Relaxed structures from a DFT study of an adlayer of atomic H on Co(0001)

They can include metastable forms and reference structures, such as a clean host or a free molecule. Learned potentials proposed many of the starting structures, and made any amorphous part.

A slab (Co64H20, net moment 96.8 μB), relaxed in rev-vdW-DF2 with the first 32 atoms held:
84
Lattice="9.913 0 0 -4.9565 8.5849 0 0 0 20" pbc="T T F"
Co 0 1.431 6
Co 2.478 1.431 6
Co 4.957 1.431 6
Co 7.435 1.431 6
Co -1.239 3.577 6
Co 1.239 3.577 6
Co 3.717 3.577 6
Co 6.196 3.577 6
Co -2.478 5.723 6
Co 0 5.723 6
Co 2.478 5.723 6
Co 4.957 5.723 6
Co -3.717 7.87 6
Co -1.239 7.87 6
Co 1.239 7.87 6
Co 3.717 7.87 6
Co 1.239 0.715 8.001
Co 3.717 0.715 8.001
Co 6.196 0.715 8.001
Co 8.674 0.715 8.001
Co 0 2.862 8.001
Co 2.478 2.862 8.001
Co 4.957 2.862 8.001
Co 7.435 2.862 8.001
Co -1.239 5.008 8.001
Co 1.239 5.008 8.001
Co 3.717 5.008 8.001
Co 6.196 5.008 8.001
Co -2.478 7.154 8.001
Co 0 7.154 8.001
Co 2.478 7.154 8.001
Co 4.957 7.154 8.001
Co 2.477 1.433 10.033
Co 7.434 1.433 10.033
Co -0.001 1.464 9.995
Co 4.956 1.464 9.995
Co -1.267 3.563 10
Co 1.263 3.564 10.001
Co 3.69 3.563 10
Co 6.22 3.564 10.001
Co -2.479 5.725 10.033
Co 2.477 5.725 10.033
Co -0.001 5.756 9.995
Co 4.956 5.756 9.995
Co -3.693 7.857 10.001
Co -1.267 7.856 10
Co 1.263 7.857 10.001
Co 3.69 7.856 10
H 0 0.005 10.979
H 4.956 0.005 10.979
H 0 4.298 10.979
H 4.956 4.298 10.979
Co 1.251 0.723 12.048
Co 3.705 0.723 12.046
Co 6.208 0.723 12.048
Co 8.662 0.723 12.046
Co 2.477 2.854 12.019
Co 7.434 2.854 12.019
Co -1.251 5.016 12.046
Co 1.251 5.015 12.048
Co 3.705 5.016 12.046
Co 6.208 5.015 12.048
Co -2.479 7.147 12.019
Co 2.477 7.147 12.019
Co -0.001 2.853 12.055
Co 4.956 2.853 12.055
Co -0.001 7.146 12.055
Co 4.956 7.146 12.055
H -0.003 0.007 13
H 2.476 0.013 12.955
H 4.953 0.007 13
H 7.432 0.013 12.954
H 1.233 2.138 12.962
H 3.719 2.138 12.961
H 6.189 2.138 12.962
H 8.675 2.138 12.961
H -2.481 4.306 12.955
H -0.003 4.3 13
H 2.476 4.306 12.955
H 4.953 4.3 13
H -1.238 6.431 12.961
H 1.233 6.43 12.962
H 3.718 6.431 12.961
H 6.19 6.43 12.962

A slab (Co64, net moment 104 μB), relaxed in rev-vdW-DF2 with the first 32 atoms held:
64
Lattice="9.913 0 0 -4.9565 8.5849 0 0 0 20" pbc="T T F"
Co 0 1.431 6
Co 2.478 1.431 6
Co 4.957 1.431 6
Co 7.435 1.431 6
Co -1.239 3.577 6
Co 1.239 3.577 6
Co 3.717 3.577 6
Co 6.196 3.577 6
Co -2.478 5.723 6
Co 0 5.723 6
Co 2.478 5.723 6
Co 4.957 5.723 6
Co -3.717 7.87 6
Co -1.239 7.87 6
Co 1.239 7.87 6
Co 3.717 7.87 6
Co 1.239 0.715 8.001
Co 3.717 0.715 8.001
Co 6.196 0.715 8.001
Co 8.674 0.715 8.001
Co 0 2.862 8.001
Co 2.478 2.862 8.001
Co 4.957 2.862 8.001
Co 7.435 2.862 8.001
Co -1.239 5.008 8.001
Co 1.239 5.008 8.001
Co 3.717 5.008 8.001
Co 6.196 5.008 8.001
Co -2.478 7.154 8.001
Co 0 7.154 8.001
Co 2.478 7.154 8.001
Co 4.957 7.154 8.001
Co 0.008 1.423 10.042
Co 2.486 1.424 10.042
Co 4.965 1.424 10.041
Co 7.443 1.424 10.042
Co -1.231 3.57 10.041
Co 1.247 3.57 10.041
Co 3.726 3.57 10.041
Co 6.204 3.57 10.041
Co -2.47 5.716 10.041
Co 0.008 5.716 10.041
Co 2.487 5.716 10.041
Co 4.965 5.717 10.042
Co -3.709 7.863 10.042
Co -1.231 7.863 10.041
Co 1.248 7.863 10.041
Co 3.726 7.863 10.042
Co 1.244 0.711 11.983
Co 3.723 0.711 11.983
Co 6.201 0.711 11.983
Co 8.68 0.711 11.983
Co 0.005 2.857 11.983
Co 2.484 2.857 11.983
Co 4.962 2.857 11.984
Co 7.44 2.857 11.983
Co -1.234 5.003 11.983
Co 1.245 5.003 11.983
Co 3.723 5.003 11.983
Co 6.201 5.003 11.983
Co -2.473 7.15 11.983
Co 0.005 7.15 11.983
Co 2.484 7.15 11.983
Co 4.962 7.15 11.983
